Relaxed structures: Pm-3m SmRh(110) on P42/mnm Bi2MgO6(110)

4 cells of SmRh(110) on 1 of Bi2MgO6(110), with [001] along [1-10]; the film is strained by −0.5% and −1.6% in the plane and +1.1% along its normal. The learned potential PET-MAD placed the film on the substrate, for up to three pairs of terminations. DFT then relaxed up to 6 Å on each side of the interface, with the rest of the substrate held and the rest of the film rigid, and the same atoms of each slab alone.

The interface (28 Bi, 14 Mg, 84 O, 20 Rh and 20 Sm atoms), relaxed in r2SCAN+rVV10:
166
Lattice="6.825 0 0 0 9.7636 0 0 0 48" pbc="T T F"
O 3.411 0 6.703
O 3.395 3.241 6.807
O 3.41 6.523 6.804
O 1.311 4.885 7.874
O 5.515 4.88 7.88
O 1.261 1.596 7.992
Bi 3.416 1.639 7.986
O 5.57 1.603 7.968
Mg 3.411 4.882 7.985
Bi 3.414 8.125 7.986
O 1.259 8.166 7.987
O 5.568 8.167 7.982
Bi 0.006 3.227 8.236
Bi 6.824 6.538 8.234
Mg 0 0.001 8.26
O 3.411 3.244 9.441
O 3.414 6.515 9.439
O 3.42 9.762 9.386
O 6.821 0 10.238
O 6.822 3.287 10.262
O 6.823 6.475 10.261
O 2.086 1.603 11.54
O 4.739 1.604 11.542
Bi 3.412 3.255 11.535
Bi 3.41 6.508 11.533
O 2.085 8.159 11.542
O 4.739 8.157 11.544
Mg 3.412 9.762 11.503
Bi 0 1.624 11.604
O 2.055 4.881 11.561
O 4.766 4.881 11.562
Mg 6.822 4.881 11.602
Bi 0 8.14 11.604
O 0 0 12.906
O 0 3.273 12.867
O 0 6.491 12.867
O 3.413 0 13.618
O 3.413 3.273 13.658
O 3.413 6.491 13.658
Mg 0 0 14.968
O 1.311 1.609 14.968
Bi 3.413 1.628 14.968
O 5.514 1.609 14.968
Bi 0 3.253 14.968
O 1.35 4.882 14.968
Mg 3.413 4.882 14.968
O 5.475 4.882 14.968
Bi 0 6.51 14.968
Bi 3.413 8.135 14.968
O 1.311 8.155 14.968
O 5.514 8.155 14.968
O 3.413 0 16.319
O 3.413 3.273 16.279
O 3.413 6.491 16.279
O 0 0 17.031
O 0 3.273 17.07
O 0 6.491 17.07
Mg 3.413 0 18.381
Bi 0 1.628 18.381
O 2.102 1.609 18.381
O 4.723 1.609 18.381
Bi 3.413 3.253 18.381
Mg 0 4.882 18.381
O 2.062 4.882 18.381
O 4.763 4.882 18.381
Bi 3.413 6.51 18.381
Bi 0 8.135 18.381
O 2.102 8.155 18.381
O 4.723 8.155 18.381
O 0 0 19.731
O 0 3.273 19.692
O 0 6.491 19.692
O 3.413 0 20.443
O 3.413 3.273 20.483
O 3.413 6.491 20.483
Mg 0 0 21.794
O 1.311 1.609 21.794
Bi 3.413 1.628 21.794
O 5.514 1.609 21.794
Bi 0 3.253 21.794
O 1.35 4.882 21.794
Mg 3.413 4.882 21.794
O 5.475 4.882 21.794
Bi 0 6.51 21.794
Bi 3.413 8.135 21.794
O 1.311 8.155 21.794
O 5.514 8.155 21.794
O 3.413 0 23.144
O 3.413 3.273 23.104
O 3.413 6.491 23.104
O 0 0 23.856
O 0 3.273 23.895
O 0 6.491 23.895
Mg 3.617 0.007 25.127
Bi 0.004 1.644 25.162
Bi 3.38 3.269 25.226
O 4.75 4.883 25.235
Mg 6.795 4.882 25.231
Bi 3.406 6.514 25.214
Bi 0.01 8.113 25.166
O 4.759 8.123 25.222
O 4.752 1.662 25.277
O 2.029 4.905 25.263
O 2.112 1.482 25.483
O 2.113 8.277 25.507
O 0.052 3.238 26.57
O 0.02 6.507 26.557
O 6.786 9.758 26.605
O 3.373 3.378 27.342
O 3.766 9.736 27.325
Mg 1.797 9.759 27.258
O 3.519 6.474 27.381
Bi 4.024 1.78 28.612
Mg 3.539 4.899 28.565
O 1.886 1.425 28.697
Bi 0.33 3.057 28.656
Bi 0.222 6.612 28.667
Bi 3.972 8.037 28.654
O 1.909 8.379 28.785
O 1.512 4.894 29.015
O 5.554 4.941 29.105
O 3.442 3.465 30.37
O 3.413 6.286 30.524
O 3.677 0.666 30.623
Sm 1.531 9.749 30.606
O 6.596 1.331 30.711
O 6.648 8.238 30.754
Sm 5.065 4.846 31.316
Sm 1.857 4.821 31.412
Sm 5.295 9.625 31.844
Rh 3.427 2.234 32.086
Rh 6.78 2.749 32.135
Rh 6.824 6.822 32.167
Rh 3.368 7.507 32.196
Sm 1.654 2.224 34.138
Sm 5.079 2.406 34.247
Rh 3.307 4.689 34.233
Rh 0.046 4.755 34.24
Sm 5.057 7.075 34.248
Sm 1.658 7.256 34.206
Rh 3.394 9.66 34.281
Rh 6.737 9.617 34.51
Rh 3.363 2.288 36.701
Rh 6.775 2.288 36.701
Sm 1.656 4.729 36.701
Sm 5.069 4.729 36.701
Rh 3.363 7.169 36.701
Rh 6.775 7.169 36.701
Sm 1.656 9.61 36.701
Sm 5.069 9.61 36.701
Sm 1.659 2.286 39.072
Sm 5.072 2.286 39.072
Sm 1.659 7.168 39.072
Sm 5.072 7.168 39.072
Rh 3.363 4.726 39.156
Rh 6.775 4.726 39.156
Rh 3.363 9.608 39.156
Rh 6.775 9.608 39.156
Rh 3.365 2.279 41.264
Rh 6.778 2.279 41.264
Rh 3.365 7.161 41.264
Rh 6.778 7.161 41.264
Sm 1.658 4.728 41.5
Sm 5.07 4.728 41.5
Sm 1.658 9.61 41.5
Sm 5.07 9.61 41.5

The strained slab of Pm-3m SmRh(110) alone (20 Rh and 20 Sm atoms), relaxed in r2SCAN+rVV10:
40
Lattice="6.825 0 0 0 9.7636 0 0 0 23.04" pbc="T T F"
Sm 1.717 4.777 6.497
Sm 5.13 4.777 6.497
Sm 1.717 9.659 6.497
Sm 5.13 9.659 6.497
Rh 0.011 2.336 6.816
Rh 3.423 2.336 6.816
Rh 0.011 7.217 6.816
Rh 3.423 7.217 6.816
Rh 0.011 4.778 8.94
Rh 3.423 4.778 8.94
Rh 0.011 9.66 8.94
Rh 3.423 9.66 8.94
Sm 1.717 2.337 9.053
Sm 5.13 2.337 9.053
Sm 1.717 7.219 9.053
Sm 5.13 7.219 9.053
Rh 0.011 2.337 11.52
Rh 3.423 2.337 11.52
Sm 1.717 4.778 11.52
Sm 5.13 4.778 11.52
Rh 0.011 7.219 11.52
Rh 3.423 7.219 11.52
Sm 1.717 9.66 11.52
Sm 5.13 9.66 11.52
Sm 1.72 2.336 13.89
Sm 5.133 2.336 13.89
Sm 1.72 7.218 13.89
Sm 5.133 7.218 13.89
Rh 0.011 4.776 13.975
Rh 3.423 4.776 13.975
Rh 0.011 9.657 13.975
Rh 3.423 9.657 13.975
Rh 0.013 2.329 16.082
Rh 3.426 2.329 16.082
Rh 0.013 7.211 16.082
Rh 3.426 7.211 16.082
Sm 1.719 4.778 16.318
Sm 5.131 4.778 16.318
Sm 1.719 9.659 16.318
Sm 5.131 9.659 16.318
